Relaxed structures from a DFT study of NMe3 adsorbed on TiN(111), with a full layer of NH in the places of the next N

They can include metastable forms and reference structures, such as a clean host or a free molecule. Learned potentials proposed many of the starting structures, and made any amorphous part.

A slab (C3H21N49O12Ti48), relaxed in r2SCAN+rVV10 with the first 48 atoms held:
133
Lattice="10.3475 0 0 -5.1737 8.9612 0 0 0 31" pbc="T T F"
O 1.725 0 5
O 6.898 0 5
O -0.862 1.494 5
O 4.311 1.494 5
O 1.725 2.987 5
O 6.898 2.987 5
O -0.862 4.481 5
O 4.311 4.481 5
O -3.449 5.974 5
O 1.725 5.974 5
O -0.862 7.468 5
O 4.311 7.468 5
Ti 3.449 0 5.95
Ti 8.623 0 5.95
Ti 0.862 1.494 5.95
Ti 6.036 1.494 5.95
Ti -1.725 2.987 5.95
Ti 3.449 2.987 5.95
Ti 0.862 4.481 5.95
Ti 6.036 4.481 5.95
Ti -1.725 5.974 5.95
Ti 3.449 5.974 5.95
Ti -4.311 7.468 5.95
Ti 0.862 7.468 5.95
N 0 0 7.17
N 5.174 0 7.17
N 2.587 1.494 7.17
N 7.761 1.494 7.17
N 0 2.987 7.17
N 5.174 2.987 7.17
N -2.587 4.481 7.17
N 2.587 4.481 7.17
N 0 5.974 7.17
N 5.174 5.974 7.17
N -2.587 7.468 7.17
N 2.587 7.468 7.17
Ti 1.725 0 8.389
Ti 6.898 0 8.389
Ti -0.862 1.494 8.389
Ti 4.311 1.494 8.389
Ti 1.725 2.987 8.389
Ti 6.898 2.987 8.389
Ti -0.862 4.481 8.389
Ti 4.311 4.481 8.389
Ti -3.449 5.974 8.389
Ti 1.725 5.974 8.389
Ti -0.862 7.468 8.389
Ti 4.311 7.468 8.389
N 3.45 0.002 9.61
N 8.622 0.001 9.61
N 0.863 1.495 9.61
N 6.036 1.494 9.612
N -1.724 2.987 9.612
N 3.45 2.988 9.612
N 0.862 4.481 9.612
N 6.037 4.48 9.61
N -1.724 5.973 9.61
N 3.448 5.974 9.61
N -4.311 7.468 9.608
N 0.862 7.468 9.612
Ti -0.002 0.005 10.829
Ti 5.171 0.003 10.839
Ti 2.587 1.494 10.834
Ti 7.761 1.492 10.838
Ti 0.003 2.986 10.838
Ti 5.177 2.99 10.838
Ti -2.586 4.482 10.835
Ti 2.587 4.485 10.838
Ti -0.002 5.974 10.838
Ti 5.172 5.971 10.828
Ti -2.582 7.469 10.829
Ti 2.587 7.469 10.835
N 1.728 0.005 12.042
N -3.446 5.97 12.043
N 4.306 7.468 12.043
N 6.9 0.001 12.054
N -0.861 1.493 12.055
N 4.311 1.493 12.054
N 1.724 2.987 12.054
N 6.898 2.989 12.054
N -0.863 4.482 12.054
N 4.312 4.483 12.055
N 1.726 5.975 12.054
N -0.864 7.469 12.056
Ti -4.31 7.471 13.234
Ti 8.63 0.007 13.294
Ti 0.86 1.495 13.293
Ti 6.039 1.498 13.289
Ti -1.725 2.996 13.281
Ti 3.449 2.986 13.281
Ti 0.864 4.485 13.289
Ti 6.034 4.488 13.293
Ti -1.723 5.984 13.294
Ti 3.456 5.976 13.293
Ti 0.87 7.472 13.281
Ti -1.723 8.959 13.294
N 5.178 5.982 14.346
N -2.593 7.469 14.346
N -5.17 8.957 14.346
N 5.176 0.002 14.358
N 2.585 1.49 14.361
N 7.76 1.497 14.358
N 0 2.99 14.358
N 5.173 2.986 14.358
N -2.589 4.487 14.362
N 2.586 4.48 14.358
N 0.003 5.975 14.358
N 2.593 7.469 14.362
H 5.257 6.122 15.348
H -2.78 7.46 15.344
H 5.263 8.799 15.345
H 2.584 1.488 15.376
H 7.764 1.489 15.372
H -0.011 2.974 15.372
H 5.162 2.983 15.372
H 2.589 4.469 15.372
H 7.756 4.47 15.376
H -0.006 5.974 15.372
H 2.58 7.46 15.376
H -0.006 8.946 15.372
N -4.295 7.466 17.3
H -2.586 8.669 17.346
H 1.053 0.588 17.352
H 6.238 5.384 17.352
H -2.58 6.273 17.352
H 4.161 6.577 17.359
H 4.156 8.346 17.354
C -3.601 6.27 17.74
C 4.67 7.464 17.744
C -3.606 8.666 17.738
H -3.554 6.19 18.842
H 4.579 7.467 18.845
H -3.556 8.747 18.84

A slab (C3H21N49O12Ti48), relaxed in r2SCAN+rVV10 with the first 48 atoms held:
133
Lattice="10.3475 0 0 -5.1737 8.9612 0 0 0 31" pbc="T T F"
O 1.725 0 5
O 6.898 0 5
O -0.862 1.494 5
O 4.311 1.494 5
O 1.725 2.987 5
O 6.898 2.987 5
O -0.862 4.481 5
O 4.311 4.481 5
O -3.449 5.974 5
O 1.725 5.974 5
O -0.862 7.468 5
O 4.311 7.468 5
Ti 3.449 0 5.95
Ti 8.623 0 5.95
Ti 0.862 1.494 5.95
Ti 6.036 1.494 5.95
Ti -1.725 2.987 5.95
Ti 3.449 2.987 5.95
Ti 0.862 4.481 5.95
Ti 6.036 4.481 5.95
Ti -1.725 5.974 5.95
Ti 3.449 5.974 5.95
Ti -4.311 7.468 5.95
Ti 0.862 7.468 5.95
N 0 0 7.17
N 5.174 0 7.17
N 2.587 1.494 7.17
N 7.761 1.494 7.17
N 0 2.987 7.17
N 5.174 2.987 7.17
N -2.587 4.481 7.17
N 2.587 4.481 7.17
N 0 5.974 7.17
N 5.174 5.974 7.17
N -2.587 7.468 7.17
N 2.587 7.468 7.17
Ti 1.725 0 8.389
Ti 6.898 0 8.389
Ti -0.862 1.494 8.389
Ti 4.311 1.494 8.389
Ti 1.725 2.987 8.389
Ti 6.898 2.987 8.389
Ti -0.862 4.481 8.389
Ti 4.311 4.481 8.389
Ti -3.449 5.974 8.389
Ti 1.725 5.974 8.389
Ti -0.862 7.468 8.389
Ti 4.311 7.468 8.389
N 3.45 0 9.611
N 8.623 0.001 9.61
N 0.863 1.494 9.611
N 6.036 1.494 9.611
N -1.724 2.988 9.611
N 3.449 2.987 9.611
N 0.863 4.481 9.611
N 6.035 4.481 9.611
N -1.725 5.974 9.611
N 3.448 5.975 9.611
N -4.312 7.468 9.61
N 0.862 7.468 9.611
Ti 0 0.001 10.836
Ti 5.174 0.003 10.835
Ti 2.588 1.494 10.834
Ti 7.761 1.496 10.834
Ti 0.001 2.987 10.835
Ti 5.174 2.988 10.837
Ti 2.588 4.481 10.836
Ti 7.759 4.481 10.834
Ti 0 5.975 10.835
Ti 5.173 5.975 10.834
Ti -2.588 7.47 10.834
Ti 2.588 7.47 10.835
N -0.863 7.469 12.05
N 1.725 0.001 12.051
N 6.898 0 12.052
N -0.863 1.494 12.052
N 4.311 1.494 12.052
N 1.724 2.989 12.052
N 6.898 2.988 12.052
N -0.863 4.48 12.05
N 4.312 4.481 12.052
N -3.449 5.974 12.051
N 1.725 5.975 12.052
N 4.312 7.468 12.051
Ti 3.451 0.003 13.284
Ti 8.626 0.007 13.282
Ti 0.865 1.497 13.282
Ti 6.039 1.498 13.283
Ti -1.722 2.993 13.284
Ti 3.452 2.989 13.283
Ti 0.862 4.489 13.291
Ti 6.036 4.485 13.283
Ti -1.72 5.979 13.286
Ti 3.45 5.978 13.284
Ti -4.312 7.472 13.282
Ti 0.862 7.468 13.29
N 0 5.975 14.338
N 0 0.001 14.357
N 5.174 0 14.359
N 2.587 1.494 14.358
N 7.761 1.495 14.358
N 0.001 2.989 14.356
N 5.174 2.988 14.358
N -2.586 4.484 14.358
N 2.587 4.482 14.359
N 5.174 5.976 14.358
N -2.587 7.468 14.354
N 2.588 7.47 14.354
H 5.165 0.003 15.373
H 2.579 1.485 15.373
H 7.757 1.486 15.372
H -0.006 2.971 15.37
H 5.169 2.979 15.372
H 2.589 4.464 15.373
H 7.751 4.472 15.372
H -0.034 5.972 15.365
H 5.169 5.967 15.373
H -2.603 7.456 15.367
H 2.59 7.469 15.368
H 5.169 8.953 15.371
N -0.083 6.001 17.344
H 1.991 6.211 17.332
H 1.083 7.729 17.311
H -0.934 4.098 17.424
H 0.836 4.13 17.389
H -2.164 6.146 17.407
H -1.303 7.692 17.365
C 1.112 6.721 17.731
C -0.05 4.624 17.793
C -1.286 6.681 17.777
H 1.222 6.803 18.828
H -0.026 4.536 18.895
H -1.361 6.753 18.878

A slab (C3H21N49O12Ti48), relaxed in r2SCAN+rVV10 with the first 48 atoms held:
133
Lattice="10.3475 0 0 -5.1737 8.9612 0 0 0 31" pbc="T T F"
O 1.725 0 5
O 6.898 0 5
O -0.862 1.494 5
O 4.311 1.494 5
O 1.725 2.987 5
O 6.898 2.987 5
O -0.862 4.481 5
O 4.311 4.481 5
O -3.449 5.974 5
O 1.725 5.974 5
O -0.862 7.468 5
O 4.311 7.468 5
Ti 3.449 0 5.95
Ti 8.623 0 5.95
Ti 0.862 1.494 5.95
Ti 6.036 1.494 5.95
Ti -1.725 2.987 5.95
Ti 3.449 2.987 5.95
Ti 0.862 4.481 5.95
Ti 6.036 4.481 5.95
Ti -1.725 5.974 5.95
Ti 3.449 5.974 5.95
Ti -4.311 7.468 5.95
Ti 0.862 7.468 5.95
N 0 0 7.17
N 5.174 0 7.17
N 2.587 1.494 7.17
N 7.761 1.494 7.17
N 0 2.987 7.17
N 5.174 2.987 7.17
N -2.587 4.481 7.17
N 2.587 4.481 7.17
N 0 5.974 7.17
N 5.174 5.974 7.17
N -2.587 7.468 7.17
N 2.587 7.468 7.17
Ti 1.725 0 8.389
Ti 6.898 0 8.389
Ti -0.862 1.494 8.389
Ti 4.311 1.494 8.389
Ti 1.725 2.987 8.389
Ti 6.898 2.987 8.389
Ti -0.862 4.481 8.389
Ti 4.311 4.481 8.389
Ti -3.449 5.974 8.389
Ti 1.725 5.974 8.389
Ti -0.862 7.468 8.389
Ti 4.311 7.468 8.389
N 3.45 0 9.61
N 8.622 0 9.61
N 0.862 1.494 9.61
N 6.035 1.494 9.611
N -1.726 2.988 9.61
N 3.45 2.989 9.611
N 0.863 4.481 9.611
N 6.036 4.481 9.612
N -1.724 5.974 9.61
N 3.449 5.974 9.612
N -4.312 7.468 9.609
N 0.863 7.468 9.611
Ti 5.173 0 10.835
Ti 2.589 1.497 10.832
Ti 7.761 1.495 10.836
Ti -0.001 2.988 10.834
Ti 5.173 2.989 10.839
Ti -2.587 4.482 10.837
Ti 2.588 4.481 10.839
Ti 0.001 5.976 10.836
Ti 5.176 5.979 10.835
Ti -2.587 7.465 10.83
Ti 2.587 7.469 10.838
Ti 5.171 8.959 10.83
N 9.483 1.494 12.049
N -3.45 8.959 12.039
N 6.9 0.001 12.053
N 4.31 1.497 12.054
N 1.727 2.989 12.052
N 6.898 2.988 12.053
N -0.863 4.482 12.052
N 4.309 4.478 12.057
N -3.449 5.975 12.053
N 1.725 5.975 12.053
N -0.863 7.467 12.05
N 4.311 7.469 12.053
Ti 3.455 0.004 13.272
Ti 8.63 0.005 13.289
Ti 0.861 1.502 13.266
Ti 6.04 1.496 13.283
Ti -1.726 2.995 13.285
Ti 3.443 2.979 13.312
Ti 0.861 4.486 13.283
Ti 6.036 4.485 13.284
Ti -1.725 5.983 13.288
Ti 3.453 5.976 13.283
Ti -4.309 7.473 13.281
Ti 0.869 7.47 13.286
N 2.582 1.488 14.347
N -0.002 2.988 14.349
N 0.007 0.006 14.353
N 7.761 1.496 14.359
N 5.176 2.987 14.361
N -2.588 4.483 14.358
N 2.585 4.482 14.361
N 0 5.976 14.358
N 5.175 5.976 14.357
N -2.588 7.477 14.355
N 2.588 7.468 14.359
N 0.002 8.96 14.351
H 2.441 1.276 15.333
H 0.083 0.019 15.364
H 7.757 1.485 15.373
H 0.003 2.973 15.363
H 5.183 2.983 15.375
H 2.578 4.491 15.375
H 7.753 4.479 15.373
H -0.007 5.967 15.373
H 5.174 5.976 15.371
H -2.616 7.524 15.368
H 2.589 7.461 15.373
H -0.011 8.957 15.365
H 3.853 1.371 17.192
H 1.795 2.63 17.181
N 1.935 0.552 17.323
H 0.252 1.784 17.383
H -1.376 8.571 17.363
H -3.474 7.447 17.551
H 5.369 8.378 17.57
C 3.339 0.545 17.691
C 1.299 1.802 17.694
C -3.935 8.376 17.894
H 3.489 0.643 18.781
H 1.336 1.99 18.783
H -3.916 8.383 18.999

A slab (C3H21N49O12Ti48), relaxed in rev-vdW-DF2 with the first 48 atoms held:
133
Lattice="10.362 0 0 -5.181 8.9737 0 0 0 31.0434" pbc="T T F"
O 1.727 0 5.007
O 6.908 0 5.007
O -0.863 1.496 5.007
O 4.317 1.496 5.007
O 1.727 2.991 5.007
O 6.908 2.991 5.007
O -0.863 4.487 5.007
O 4.317 4.487 5.007
O -3.454 5.982 5.007
O 1.727 5.982 5.007
O -0.863 7.479 5.007
O 4.317 7.479 5.007
Ti 3.454 0 5.958
Ti 8.635 0 5.958
Ti 0.863 1.496 5.958
Ti 6.045 1.496 5.958
Ti -1.727 2.991 5.958
Ti 3.454 2.991 5.958
Ti 0.863 4.487 5.958
Ti 6.045 4.487 5.958
Ti -1.727 5.982 5.958
Ti 3.454 5.982 5.958
Ti -4.317 7.479 5.958
Ti 0.863 7.479 5.958
N 0 0 7.18
N 5.181 0 7.18
N 2.591 1.496 7.18
N 7.772 1.496 7.18
N 0 2.991 7.18
N 5.181 2.991 7.18
N -2.591 4.487 7.18
N 2.591 4.487 7.18
N 0 5.982 7.18
N 5.181 5.982 7.18
N -2.591 7.479 7.18
N 2.591 7.479 7.18
Ti 1.727 0 8.401
Ti 6.908 0 8.401
Ti -0.863 1.496 8.401
Ti 4.317 1.496 8.401
Ti 1.727 2.991 8.401
Ti 6.908 2.991 8.401
Ti -0.863 4.487 8.401
Ti 4.317 4.487 8.401
Ti -3.454 5.982 8.401
Ti 1.727 5.982 8.401
Ti -0.863 7.479 8.401
Ti 4.317 7.479 8.401
N 3.454 0.001 9.624
N 8.635 0.001 9.624
N 0.864 1.495 9.624
N 6.045 1.496 9.624
N -1.727 2.991 9.623
N 3.455 2.992 9.624
N 0.864 4.487 9.623
N 6.045 4.488 9.624
N -1.727 5.983 9.624
N 3.454 5.983 9.623
N -4.318 7.479 9.624
N 0.863 7.479 9.624
Ti 0.001 2.991 10.849
Ti 5.182 2.993 10.85
Ti 2.59 7.48 10.85
Ti -0.001 0.002 10.851
Ti 5.183 0.003 10.851
Ti 2.591 1.499 10.851
Ti 7.772 1.497 10.852
Ti -2.589 4.486 10.851
Ti 2.591 4.488 10.851
Ti 0.002 5.983 10.851
Ti 5.18 5.983 10.851
Ti -2.59 7.479 10.852
N 1.727 0.001 12.067
N 6.908 0 12.068
N -0.863 1.496 12.068
N 4.317 1.495 12.068
N 1.727 2.992 12.067
N 6.908 2.991 12.068
N -0.864 4.488 12.067
N 4.318 4.487 12.067
N -3.454 5.982 12.067
N 1.727 5.983 12.067
N -0.863 7.479 12.067
N 4.319 7.479 12.068
Ti 3.454 -0.001 13.304
Ti 8.634 0.002 13.297
Ti 0.866 1.497 13.299
Ti 6.047 1.501 13.298
Ti -1.724 2.992 13.297
Ti 3.457 2.996 13.297
Ti 0.866 4.487 13.296
Ti 6.047 4.491 13.299
Ti -1.727 5.989 13.304
Ti 3.453 5.986 13.297
Ti -4.312 7.481 13.305
Ti 0.864 7.481 13.299
N 0.001 0 14.384
N 5.18 0 14.384
N 2.591 1.497 14.38
N 7.772 1.496 14.384
N 0.001 2.991 14.384
N 5.181 2.992 14.384
N -2.59 4.488 14.384
N 2.591 4.487 14.383
N 0.001 5.982 14.38
N 5.18 5.983 14.38
N -2.591 7.478 14.366
N 2.59 7.478 14.384
H 5.188 0.001 15.408
H 2.588 1.502 15.403
H 7.768 1.489 15.408
H -0.003 2.983 15.408
H 5.177 2.986 15.408
H 2.586 4.479 15.407
H 7.769 4.466 15.407
H 0.007 5.966 15.402
H 5.164 5.97 15.403
H -2.591 7.469 15.403
H 2.586 7.47 15.408
H 5.163 8.971 15.408
H 1.696 0.382 17.422
H 3.479 0.388 17.422
H -1.383 5.744 17.425
H 6.582 5.736 17.424
H -0.497 7.292 17.423
H 5.687 7.279 17.427
N -2.587 7.46 17.402
C -3.789 6.761 17.824
C -1.38 6.77 17.823
C -2.592 8.852 17.821
H -1.282 6.715 18.931
H 6.478 6.704 18.933
H -2.592 8.965 18.93

A slab (C3H21N49O12Ti48), relaxed in vdW-DF2 with the first 48 atoms held:
133
Lattice="10.6041 0 0 -5.3021 9.1834 0 0 0 31.7688" pbc="T T F"
O 1.768 0 5.124
O 7.069 0 5.124
O -0.883 1.531 5.124
O 4.418 1.531 5.124
O 1.768 3.061 5.124
O 7.069 3.061 5.124
O -0.883 4.592 5.124
O 4.418 4.592 5.124
O -3.535 6.122 5.124
O 1.768 6.122 5.124
O -0.883 7.653 5.124
O 4.418 7.653 5.124
Ti 3.534 0 6.098
Ti 8.837 0 6.098
Ti 0.883 1.531 6.098
Ti 6.186 1.531 6.098
Ti -1.768 3.061 6.098
Ti 3.534 3.061 6.098
Ti 0.883 4.592 6.098
Ti 6.186 4.592 6.098
Ti -1.768 6.122 6.098
Ti 3.534 6.122 6.098
Ti -4.418 7.653 6.098
Ti 0.883 7.653 6.098
N 0 0 7.348
N 5.302 0 7.348
N 2.651 1.531 7.348
N 7.953 1.531 7.348
N 0 3.061 7.348
N 5.302 3.061 7.348
N -2.651 4.592 7.348
N 2.651 4.592 7.348
N 0 6.122 7.348
N 5.302 6.122 7.348
N -2.651 7.653 7.348
N 2.651 7.653 7.348
Ti 1.768 0 8.597
Ti 7.069 0 8.597
Ti -0.883 1.531 8.597
Ti 4.418 1.531 8.597
Ti 1.768 3.061 8.597
Ti 7.069 3.061 8.597
Ti -0.883 4.592 8.597
Ti 4.418 4.592 8.597
Ti -3.535 6.122 8.597
Ti 1.768 6.122 8.597
Ti -0.883 7.653 8.597
Ti 4.418 7.653 8.597
N 3.535 0.001 9.847
N 8.836 0.001 9.847
N 0.884 1.53 9.847
N 6.186 1.531 9.847
N -1.767 3.061 9.847
N 3.535 3.062 9.847
N 0.884 4.592 9.847
N 6.186 4.593 9.848
N -1.767 6.122 9.847
N 3.534 6.123 9.847
N -4.419 7.653 9.847
N 0.883 7.653 9.848
Ti -0.001 0.003 11.103
Ti 5.304 0.003 11.103
Ti 2.652 1.534 11.103
Ti 7.954 1.532 11.104
Ti 0.001 3.061 11.102
Ti 5.303 3.063 11.102
Ti -2.65 4.591 11.103
Ti 2.652 4.593 11.104
Ti 0.002 6.123 11.103
Ti 5.301 6.123 11.102
Ti -2.65 7.654 11.103
Ti 2.651 7.655 11.102
N 1.767 0.001 12.345
N 7.07 0 12.347
N -0.884 1.531 12.347
N 4.418 1.53 12.346
N 1.767 3.062 12.346
N 7.069 3.061 12.347
N -0.884 4.592 12.346
N 4.418 4.592 12.346
N 1.768 6.123 12.346
N 7.069 6.121 12.344
N -0.883 7.653 12.345
N 4.419 7.653 12.345
Ti 3.535 -0.001 13.618
Ti 8.836 0.003 13.614
Ti 0.886 1.532 13.615
Ti 6.188 1.536 13.614
Ti -1.764 3.063 13.613
Ti 3.538 3.066 13.613
Ti 0.886 4.592 13.613
Ti 6.188 4.597 13.615
Ti -1.768 6.129 13.618
Ti 3.534 6.126 13.613
Ti -4.413 7.657 13.616
Ti 0.884 7.656 13.615
N 5.3 0 14.697
N 2.652 1.53 14.694
N 7.953 1.531 14.697
N 0 3.061 14.697
N 5.302 3.062 14.697
N -2.65 4.594 14.697
N 2.651 4.592 14.696
N -0.001 6.122 14.695
N 5.302 6.124 14.694
N -2.651 7.653 14.676
N 2.651 7.653 14.697
N -5.301 9.182 14.697
H 5.304 0 15.717
H 2.655 1.534 15.713
H 7.951 1.526 15.717
H -0.002 3.057 15.717
H 5.299 3.059 15.717
H 2.648 4.588 15.716
H 7.953 4.582 15.717
H 0 6.109 15.713
H 5.291 6.121 15.712
H -2.661 7.646 15.702
H 2.648 7.648 15.717
H 5.293 9.179 15.717
H 3.779 0.204 17.827
H 2.028 0.473 17.834
H -1.755 5.749 17.84
H 6.458 6.118 17.848
H -0.647 7.131 17.847
N -2.689 7.635 17.807
H 5.815 7.769 17.828
C -1.594 6.754 18.239
C -4.002 7.129 18.235
C -2.473 9.027 18.23
H -1.513 6.684 19.34
H 6.495 7.1 19.335
H -2.452 9.139 19.329
